Relaxed point defects in Ag5Ba2LaS6 (C2/m)

Each is one defect in a periodic cell, named by the atoms that it adds and removes. Nearby atoms may have rearranged, and its site needn't be the most stable one. Unless it was free, the lattice is the bulk crystal's, which may come from another functional.

La in place of one S atom (Ag25Ba10La6S29, charge +1), relaxed in r2SCAN+rVV10:
70
Lattice="-0.8021 0 11.153 6.944 -10.619 -0.0141 6.944 10.619 -0.0141" pbc="T T T"
Ag 10.15 0.006 0.036
Ag 4.356 -4.495 0.288
Ag 4.354 4.498 0.295
Ag 12.12 -2.157 0.378
Ag 12.13 2.156 0.378
Ag 6.769 -3.307 0.719
Ag 6.774 3.317 0.724
S 8.88 -1.961 1.048
S 8.879 1.967 1.05
S 9.003 -6.536 1.199
S 9.005 6.53 1.195
S 2.016 -0.002 1.421
Ag 6.918 -6.297 2.822
Ag 6.918 6.295 2.823
S 5.521 -8.458 2.855
S 5.556 -4.144 2.902
Ag 6.754 -1.369 2.882
Ag -0.115 -0.003 2.898
Ag 6.749 1.369 2.881
S 5.548 4.145 2.898
S 5.518 8.454 2.855
Ba 10.104 -4.219 3.173
Ba 10.11 4.218 3.176
Ba 3.234 -2.142 3.332
Ba 3.231 2.141 3.333
Ba 10.153 0.001 3.38
S 8.435 -6.356 4.969
S 8.367 -2.104 4.958
S 1.463 -0.004 4.998
S 8.366 2.103 4.955
S 8.436 6.357 4.968
La 6.551 -8.463 5.545
La 6.55 8.461 5.543
La 6.546 -4.238 5.565
La 6.546 4.234 5.562
La 6.609 -0.001 5.811
S 4.659 -6.364 6.111
S 11.654 -0.003 6.13
S 4.659 6.364 6.109
S 4.701 -2.101 6.207
S 4.699 2.098 6.207
Ba 9.893 -2.131 7.807
Ba 2.929 -0.002 7.765
Ba 9.892 2.126 7.807
Ba 2.977 -4.262 7.894
Ba 2.976 4.257 7.894
S 7.605 -8.458 8.249
S 7.576 -4.269 8.227
Ag 13.267 -0.002 8.155
S 7.572 4.267 8.228
S 7.605 8.453 8.249
Ag 6.092 -6.355 8.28
Ag 6.09 6.353 8.278
Ag 6.09 -2.217 8.423
Ag 6.09 2.213 8.42
S 7.549 -0.001 8.496
S 11.286 -0.006 9.794
S 4.022 -6.545 9.957
S 4.022 6.535 9.959
S 4.297 -2.055 10.241
S 4.302 2.071 10.243
Ag 8.347 -4.17 10.693
Ag 1.165 -2.247 10.694
Ag 1.136 2.251 10.696
Ag 8.353 4.177 10.694
Ag 3.044 0.012 11.044
La 6.221 0.002 11.04
Ag 6.138 -5.994 11.1
Ag -0.642 -0.007 11.134
Ag 6.139 6.013 11.101

La in place of one S atom (Ag25Ba10La6S29, charge +3), loosely relaxed in r2SCAN+rVV10:
70
Lattice="-0.8021 0 11.153 6.944 -10.619 -0.0141 6.944 10.619 -0.0141" pbc="T T T"
Ag 4.429 -4.661 0.426
Ag 12.086 -2.135 0.355
Ag 12.085 2.139 0.353
Ag 4.426 4.656 0.42
Ag 6.733 -3.234 0.734
Ag 6.724 3.226 0.729
S 8.902 -2.006 1.022
S 8.896 2.007 1.024
S 8.996 -6.388 1.14
S 8.996 6.391 1.14
S 2.01 0.013 1.379
S 5.527 -8.465 2.834
S 5.588 -4.174 2.814
S 5.59 4.178 2.811
S 5.526 8.466 2.836
Ag 6.946 -6.352 2.852
Ag 6.756 -1.363 2.908
Ag -0.113 0 2.894
Ag 6.757 1.36 2.907
Ag 6.947 6.354 2.855
Ba 10.111 -4.18 3.243
Ba 10.109 4.181 3.249
Ba 3.205 -2.171 3.301
Ba 3.209 2.179 3.306
Ba 10.156 0.002 3.361
S 8.44 -6.35 4.975
S 8.362 -2.103 4.961
S 1.481 0 4.971
S 8.361 2.102 4.96
S 8.438 6.357 4.977
La 6.555 -8.48 5.547
La 6.556 8.484 5.547
La 6.547 -4.243 5.571
La 6.548 4.241 5.571
La 6.605 0.002 5.813
S 4.667 -6.363 6.119
S 11.641 0 6.129
S 4.668 6.369 6.118
S 4.689 -2.109 6.178
S 4.689 2.111 6.183
Ba 9.903 -2.133 7.808
Ba 2.919 0.002 7.756
Ba 9.903 2.136 7.806
Ba 2.966 -4.252 7.89
Ba 2.966 4.253 7.89
Ag 6.125 -6.378 8.242
Ag 13.251 0.004 8.154
Ag 6.125 6.382 8.244
S 7.609 -8.467 8.271
S 7.545 -4.25 8.289
S 7.542 4.254 8.292
S 7.607 8.472 8.269
Ag 6.064 -2.192 8.382
Ag 6.057 2.196 8.393
S 7.53 0.003 8.506
S 11.257 -0.002 9.799
S 4.072 -6.472 9.941
S 4.071 6.474 9.944
S 4.296 -2.082 10.23
S 4.282 2.061 10.238
Ag 8.332 -4.168 10.703
Ag 1.135 -2.237 10.736
Ag 1.163 2.23 10.735
Ag 8.33 4.165 10.705
La 6.21 -0.004 11.032
Ag 6.149 -6.173 11.092
Ag -0.665 0.006 11.123
Ag 3.089 -0.034 11.091
Ag 9.286 0.008 11.131
Ag 6.146 6.165 11.095

La in place of one S atom (Ag25Ba10La6S29, charge +5), relaxed in r2SCAN+rVV10:
70
Lattice="-0.8021 0 11.153 6.944 -10.619 -0.0141 6.944 10.619 -0.0141" pbc="T T T"
Ag 6.915 -6.255 0.035
Ag 0.299 -0.072 0.009
Ag 6.957 -3.347 0.055
Ag 3.63 -0.847 0.102
Ag 6.751 5.988 0.205
Ag 12.132 -2.166 0.354
Ag 12.145 2.026 0.386
Ag 4.427 4.188 0.438
Ag 4.532 -4.518 0.53
S 8.811 -1.941 0.997
S 8.813 1.977 0.96
S 8.915 6.384 1.223
S 8.94 -6.273 1.269
S 2.162 0.344 1.413
Ag 7.146 -2.379 2.798
Ag 7.171 2.5 2.757
S 5.566 8.537 2.835
S 5.538 -8.418 2.869
Ag 6.865 -6.25 2.922
S 5.421 -4.111 2.882
Ag -0.039 0.062 2.883
S 5.484 4.262 2.869
Ag 6.907 6.378 2.988
Ba 10.178 -4.139 3.273
Ba 10.184 0.048 3.33
Ba 10.16 4.247 3.311
Ba 3.008 -2.115 3.38
Ba 3.098 2.33 3.469
S 8.368 -6.248 5.036
S 8.377 -2.032 4.983
S 1.421 0.065 5.043
S 8.371 2.117 4.976
S 8.396 6.379 5.041
La 6.504 -8.423 5.608
La 6.491 -4.188 5.613
La 6.527 4.282 5.637
La 6.484 8.533 5.578
La 6.637 0.043 5.833
S 4.673 -1.991 6.143
S 4.618 -6.318 6.181
S 11.576 0.045 6.172
S 4.693 2.099 6.175
S 4.646 6.392 6.198
Ba 2.857 0.054 7.835
Ba 2.915 -4.231 7.876
Ba 9.913 -2.135 7.921
Ba 9.91 2.151 7.924
Ba 2.918 4.247 7.882
Ag 13.184 0.085 8.186
S 7.538 8.54 8.242
S 7.536 -8.403 8.342
Ag 6.071 -6.321 8.314
S 7.514 -4.206 8.309
Ag 6.118 -2.126 8.281
S 7.502 4.254 8.35
Ag 5.984 2.202 8.372
Ag 6.081 6.4 8.385
S 7.484 0.036 8.539
S 11.308 -0.056 9.94
S 4.276 -2.208 10.044
S 4.034 -6.458 10.057
S 4.004 6.365 10.062
S 4.123 1.942 10.2
Ag 7.742 7.938 10.539
Ag 8.48 -4.554 10.614
Ag 8.489 4.468 10.705
Ag 1.233 2.285 10.781
La 6.061 -0.034 10.996
Ag 6.111 3.194 11.04
Ag 9.215 0.011 11.078

La in place of one S atom (Ag25Ba10La6S29, charge -1), loosely relaxed in r2SCAN+rVV10:
70
Lattice="-0.8021 0 11.153 6.944 -10.619 -0.0141 6.944 10.619 -0.0141" pbc="T T T"
Ag 6.801 -6.238 0.01
Ag 9.714 0.005 -0.015
Ag 6.805 6.235 0.007
La 4.575 0 0.294
Ag 6.345 -9.051 0.442
Ag 6.347 9.048 0.443
Ag 4.57 -4.341 0.485
Ag 4.565 4.349 0.483
Ag 1.648 0 0.721
S 8.895 -2.119 1.125
S 8.892 2.122 1.126
S 8.852 -6.065 1.217
S 8.854 6.065 1.215
Ag 6.846 -2.035 2.739
Ag 6.846 2.036 2.74
Ag 6.76 -6.334 2.835
Ag -0.101 0.001 2.828
Ag 6.761 6.334 2.83
S 5.385 -8.478 2.892
S 5.346 -4.173 2.892
S 5.345 4.173 2.889
S 5.386 8.479 2.892
S 5.187 0 2.961
Ba 2.886 -2.244 3.248
Ba 2.884 2.244 3.248
Ba 10.027 -4.161 3.281
Ba 10.051 -0.002 3.299
Ba 10.028 4.165 3.277
S 1.312 0 4.927
S 8.219 -6.32 4.991
S 8.236 -2.101 4.964
S 8.238 2.105 4.963
S 8.22 6.32 4.99
La 6.364 -8.491 5.583
La 6.372 -4.201 5.561
La 6.369 0 5.552
La 6.368 4.205 5.559
La 6.362 8.491 5.584
S 4.516 -6.365 6.155
S 4.457 -2.111 6.159
S 11.5 0.001 6.191
S 4.459 2.11 6.158
S 4.514 6.365 6.155
Ba 2.652 0.001 7.747
Ba 2.728 -4.334 7.836
Ba 2.73 4.336 7.831
Ba 9.866 -2.11 8.001
S 7.661 0.001 8.008
Ba 9.866 2.107 8.005
S 7.39 -8.42 8.232
S 7.392 8.42 8.231
Ag 5.938 -6.304 8.328
S 7.38 -4.174 8.26
Ag 5.899 -2.089 8.275
Ag 5.893 2.093 8.277
S 7.383 4.172 8.256
Ag 5.942 6.302 8.324
Ag 13.111 -0.001 8.546
S 3.915 -6.355 10.046
S 3.77 -2.324 9.96
S 3.762 2.325 9.964
S 3.919 6.357 10.042
Ag 6.393 0.003 10.099
S 11.077 -0.002 10.061
Ag 8.254 4.158 10.649
Ag 8.259 -4.16 10.651
Ag 1.229 -2.394 10.815
Ag 1.222 2.395 10.814
Ag 5.989 -2.566 11.099
Ag 5.984 2.571 11.101

La in place of one S atom (Ag25Ba10La6S29, charge -3), loosely relaxed in r2SCAN+rVV10:
70
Lattice="-0.8021 0 11.153 6.944 -10.619 -0.0141 6.944 10.619 -0.0141" pbc="T T T"
La 4.474 0 0.29
Ag 6.346 -9.096 0.487
Ag 4.6 -4.41 0.488
Ag 4.603 4.424 0.49
Ag 6.35 9.091 0.488
Ag 1.74 -0.002 0.996
S 8.89 -2.131 1.107
S 8.888 2.131 1.109
S 8.867 -6.111 1.183
S 8.87 6.108 1.186
Ag 6.86 -2.045 2.731
Ag 6.858 2.046 2.733
S 5.363 -8.489 2.841
Ag 6.763 -6.345 2.786
Ag 6.762 6.346 2.782
S 5.362 8.489 2.84
S 5.354 -4.181 2.885
Ag -0.081 0 2.941
S 5.278 -0.001 2.943
S 5.352 4.181 2.885
Ba 10.008 -4.181 3.249
Ba 10.012 4.181 3.248
Ba 2.908 -2.199 3.294
Ba 10.024 -0.001 3.271
Ba 2.907 2.199 3.293
S 8.207 6.308 4.948
S 8.207 -6.309 4.95
S 8.238 -2.12 4.958
S 8.237 2.122 4.958
S 1.293 -0.001 5.057
La 6.367 0.001 5.541
La 6.333 -8.507 5.558
La 6.369 -4.208 5.551
La 6.365 4.211 5.55
La 6.333 8.506 5.557
S 4.492 -6.344 6.113
S 11.453 -0.001 6.11
S 4.49 6.345 6.113
S 4.46 -2.11 6.163
S 4.46 2.11 6.162
Ba 2.703 -4.332 7.805
Ba 2.645 0.001 7.791
Ba 2.703 4.332 7.806
Ba 9.887 -2.089 7.962
S 7.652 0.001 8.001
Ba 9.889 2.091 7.964
S 7.376 -8.372 8.096
S 7.376 8.372 8.094
S 7.375 -4.163 8.243
S 7.377 4.162 8.24
Ag 5.926 -6.301 8.291
Ag 5.874 -2.091 8.28
Ag 5.865 2.098 8.284
Ag 5.929 6.299 8.287
Ag -0.178 -0.001 9.588
S 11.045 -0.001 9.95
S 3.9 -6.356 9.994
S 3.729 -2.382 9.982
S 3.721 2.385 9.989
S 3.904 6.359 9.991
Ag 6.325 0.004 10.082
Ag 8.226 -4.184 10.641
Ag 8.221 4.182 10.64
Ag 1.175 -2.299 10.745
Ag 1.169 2.297 10.75
Ag 6.006 -6.31 11.114
Ag 5.962 -2.554 11.099
Ag 8.909 0.003 11.088
Ag 5.956 2.557 11.104
Ag 6.013 6.311 11.109

La in place of one S atom (Ag25Ba10La6S29, charge +4, atomic moments summing to 0.5 μB), loosely relaxed in r2SCAN+rVV10:
70
Lattice="-0.8021 0 11.153 6.944 -10.619 -0.0141 6.944 10.619 -0.0141" pbc="T T T"
Ag 3.67 -0.911 0.068
Ag 6.749 5.962 0.128
Ag 12.107 -2.162 0.33
Ag 12.127 2.038 0.349
Ag 6.801 3.121 0.27
Ag 4.395 -4.506 0.405
Ag 4.357 4.267 0.358
Ag 6.847 -3.372 0.848
S 8.867 -1.933 1.036
S 8.842 1.984 1.046
S 8.945 -6.248 1.199
S 8.907 6.386 1.171
S 2.168 0.308 1.336
S 5.559 -8.422 2.826
Ag -0.006 0.046 2.847
S 5.69 4.064 2.759
S 5.59 8.504 2.8
Ag 6.869 -6.239 2.875
S 5.498 -4.052 2.862
Ag 6.957 -1.404 2.923
Ag 6.926 1.614 2.89
Ag 6.89 6.318 2.945
Ba 10.154 -4.15 3.223
Ba 10.108 4.223 3.237
Ba 3.109 -2.094 3.339
Ba 10.234 0.042 3.31
Ba 3.193 2.302 3.401
S 8.397 -6.265 4.985
S 8.383 -2.023 4.97
S 1.454 0.06 5.005
S 8.398 2.105 4.996
S 8.413 6.383 5
La 6.517 8.523 5.544
La 6.533 -8.421 5.565
La 6.523 -4.177 5.574
La 6.547 4.256 5.595
La 6.614 0.066 5.862
S 4.631 -6.317 6.131
S 11.617 0.034 6.139
S 4.666 6.386 6.15
S 4.67 -2.008 6.171
S 4.696 2.128 6.225
Ba 2.95 -4.232 7.881
Ba 9.898 -2.121 7.874
Ba 2.88 0.059 7.855
Ba 9.913 2.133 7.879
Ba 2.917 4.266 7.886
Ag 13.195 0.083 8.165
S 7.567 8.542 8.218
S 7.534 -8.397 8.315
Ag 6.073 -6.302 8.263
S 7.522 -4.204 8.284
Ag 6.14 -2.122 8.305
S 7.537 4.283 8.312
Ag 6.078 6.399 8.362
Ag 6.011 2.285 8.505
S 7.515 0.05 8.589
S 11.299 -0.073 9.905
S 4.031 -6.474 10.023
S 3.969 6.382 10.031
S 4.42 -2.303 10.155
S 4.132 1.929 10.229
Ag 7.693 7.98 10.528
Ag 8.344 -4.227 10.686
Ag 8.418 4.264 10.72
Ag 1.229 2.285 10.755
La 6.059 -0.077 11.031
Ag 9.178 0.079 11.018
Ag 6.119 -6.224 11.125
Ag -0.533 -0.045 11.133

La in place of one S atom (Ag25Ba10La6S29, charge -2, atomic moments summing to 0.5 μB), loosely relaxed in r2SCAN+rVV10:
70
Lattice="-0.8021 0 11.153 6.944 -10.619 -0.0141 6.944 10.619 -0.0141" pbc="T T T"
La 4.508 0 0.295
Ag 6.319 -9.082 0.476
Ag 4.594 -4.397 0.482
Ag 4.594 4.403 0.48
Ag 6.323 9.079 0.477
Ag 1.702 0 0.947
S 8.889 -2.125 1.106
S 8.885 2.127 1.108
S 8.868 -6.103 1.18
S 8.869 6.102 1.179
Ag 6.856 -2.043 2.732
Ag 6.853 2.045 2.733
S 5.368 -8.471 2.846
Ag 6.776 -6.335 2.797
Ag 6.776 6.336 2.795
S 5.369 8.472 2.845
S 5.353 -4.18 2.881
Ag -0.147 0.002 2.915
S 5.253 0 2.948
S 5.352 4.181 2.88
Ba 10.013 4.179 3.249
Ba 10.012 -4.175 3.252
Ba 2.905 -2.223 3.271
Ba 10.03 -0.002 3.27
Ba 2.905 2.221 3.27
S 8.214 -6.316 4.964
S 8.239 -2.111 4.955
S 1.299 0.001 4.98
S 8.238 2.113 4.955
S 8.214 6.316 4.963
La 6.374 0 5.546
La 6.339 -8.501 5.564
La 6.37 -4.208 5.552
La 6.37 4.212 5.55
La 6.338 8.5 5.563
S 4.5 -6.35 6.123
S 11.467 0.001 6.118
S 4.499 6.35 6.123
S 4.464 -2.111 6.158
S 4.466 2.112 6.155
Ba 2.712 -4.333 7.818
Ba 2.655 0 7.753
Ba 2.713 4.334 7.817
Ba 9.878 -2.097 7.96
S 7.644 0 8.01
Ba 9.878 2.097 7.964
S 7.375 -8.41 8.142
S 7.376 8.41 8.14
S 7.374 -4.172 8.247
S 7.376 4.17 8.243
Ag 5.932 -6.312 8.3
Ag 5.88 -2.094 8.283
Ag 5.875 2.097 8.283
Ag 5.935 6.309 8.296
Ag -0.251 -0.001 9.529
S 11.039 -0.001 9.944
S 3.909 -6.367 10.011
S 3.736 -2.357 9.975
S 3.73 2.357 9.978
S 3.911 6.369 10.008
Ag 6.35 0.003 10.099
Ag 8.236 -4.171 10.641
Ag 8.233 4.169 10.639
Ag 1.175 -2.309 10.763
Ag 1.172 2.31 10.765
Ag 6.006 -6.281 11.126
Ag 5.965 -2.563 11.1
Ag 8.919 0.004 11.103
Ag 5.96 2.567 11.101
Ag 6.009 6.281 11.123

La in place of one Ag atom (Ag24Ba10La6S30, charge +2), loosely relaxed in r2SCAN+rVV10:
70
Lattice="-0.8021 0 11.153 6.944 -10.619 -0.0141 6.944 10.619 -0.0141" pbc="T T T"
Ag 10.511 2.96 -0.01
La 6.761 -8.627 0.077
Ag 6.788 6.826 0.12
Ag 5.232 4.263 0.305
Ag 6.882 -5.165 0.354
Ag 5.06 -0.015 0.364
Ag 4.43 -3.969 0.453
Ag 12.32 -1.39 0.632
S 8.866 -6.574 0.968
S 9.095 -2.225 1.082
S 1.885 0.094 1.09
S 8.95 6.284 1.112
S 9.025 1.752 1.301
S 5.594 -8.607 2.788
S 5.569 -4.366 2.798
Ag 7.054 -2.218 2.793
S 5.536 -0.135 2.824
Ag 6.921 2.006 2.833
S 5.551 4.128 2.788
Ag 7.05 -6.527 2.881
Ag 0.055 -0.119 2.864
Ag 7.037 6.187 2.899
S 5.604 8.308 2.864
Ba 10.152 -4.407 3.147
Ba 3.197 -2.182 3.212
Ba 3.251 2.03 3.283
Ba 10.16 4.141 3.271
Ba 10.206 -0.197 3.351
S 8.442 -6.494 4.998
S 8.45 -2.267 4.972
S 1.48 -0.101 5.009
S 8.414 2.01 4.958
S 8.463 6.262 5.009
La 6.555 -4.335 5.548
La 6.552 -0.144 5.533
La 6.523 4.14 5.511
La 6.584 -8.605 5.611
La 6.572 8.355 5.591
S 4.65 -2.239 6.12
S 4.672 2.015 6.126
S 4.678 6.264 6.122
S 4.705 -6.503 6.154
S 11.685 -0.108 6.176
Ba 9.869 2.013 7.764
Ba 2.995 -4.335 7.915
Ba 9.907 -2.209 7.889
Ba 2.97 -0.099 7.865
Ba 2.955 4.194 7.887
S 7.572 -0.156 8.243
Ag 6.244 1.961 8.161
S 7.588 4.111 8.179
Ag 6.194 -6.503 8.275
S 7.524 -4.349 8.264
Ag 6.056 -2.241 8.289
S 7.544 8.305 8.268
Ag 13.011 -0.146 8.388
Ag 6.038 6.209 8.355
S 7.521 -8.633 8.547
S 4.324 2.102 9.894
S 4.032 -2.094 10.03
S 11.068 0.141 10.038
S 4.019 6.323 10.043
S 4.372 -6.358 10.069
Ag 0.668 -1.506 10.539
Ag 7.626 4.713 10.495
Ag 8.465 -4.152 10.622
Ag 8.281 -0.171 10.665
Ag 2.116 2.04 10.893
Ag 6.173 -2.258 11.112
Ag 6.341 2.042 11.103

La in place of one Ba atom (Ag25Ba9La6S30, charge +1), loosely relaxed in r2SCAN+rVV10:
70
Lattice="-0.8021 0 11.153 6.944 -10.619 -0.0141 6.944 10.619 -0.0141" pbc="T T T"
Ag 6.957 -6.387 -0.013
Ag 0.006 0.003 0.008
Ag 6.958 6.38 -0.011
Ag 4.928 -4.221 0.37
Ag 11.882 -2.122 0.39
Ag 4.863 -0.003 0.44
Ag 11.875 2.121 0.391
Ag 4.931 4.21 0.369
S 9.098 -6.375 1.049
S 9.042 2.113 1.05
S 9.099 6.37 1.05
S 9.04 -2.121 1.05
S 2.115 -0.003 1.129
S 5.612 -8.508 2.849
Ag 7.051 -6.361 2.812
S 5.574 -4.242 2.838
Ag 7.037 -2.128 2.794
Ag 7.037 2.119 2.794
S 5.578 4.235 2.836
Ag 7.051 6.356 2.814
Ag 0.122 -0.004 2.862
S 5.577 -0.005 2.855
S 5.612 8.5 2.852
Ba 10.192 -4.244 3.192
Ba 3.219 -2.131 3.227
Ba 10.2 -0.003 3.188
Ba 3.219 2.134 3.239
Ba 10.194 4.228 3.187
S 8.433 -6.333 4.987
S 8.425 -2.126 4.977
S 8.431 2.12 4.975
S 8.43 6.33 4.99
S 1.561 -0.009 5.097
La 6.559 -8.496 5.549
La 6.549 0.007 5.546
La 6.525 -4.253 5.559
La 6.51 4.228 5.56
La 6.552 8.496 5.552
S 11.611 -0.004 6.131
S 4.67 -6.397 6.164
S 4.568 -2.028 6.204
S 4.555 2.013 6.21
S 4.682 6.397 6.158
La 2.9 -0.005 7.848
Ba 2.93 -4.287 7.928
Ba 9.87 -2.13 7.913
Ba 9.864 2.118 7.913
Ba 2.934 4.284 7.914
S 7.663 -8.602 8.23
S 7.666 8.592 8.224
Ag 6.09 -6.433 8.321
S 7.481 -4.255 8.272
Ag 6.065 -2.109 8.291
S 7.532 -0.004 8.252
Ag 13.006 -0.007 8.298
Ag 6.061 2.097 8.288
S 7.482 4.246 8.271
Ag 6.09 6.422 8.322
S 3.966 -2.013 9.945
S 3.967 2.007 9.946
S 10.973 -0.002 10.041
S 4.028 -6.37 10.064
S 4.028 6.364 10.067
Ag 8.111 -4.226 10.726
Ag 1.224 -2.115 10.739
Ag 8.155 -0.004 10.712
Ag 1.228 2.114 10.741
Ag 8.111 4.222 10.726
Ag 6.084 -2.07 11.109
Ag 6.087 2.064 11.108
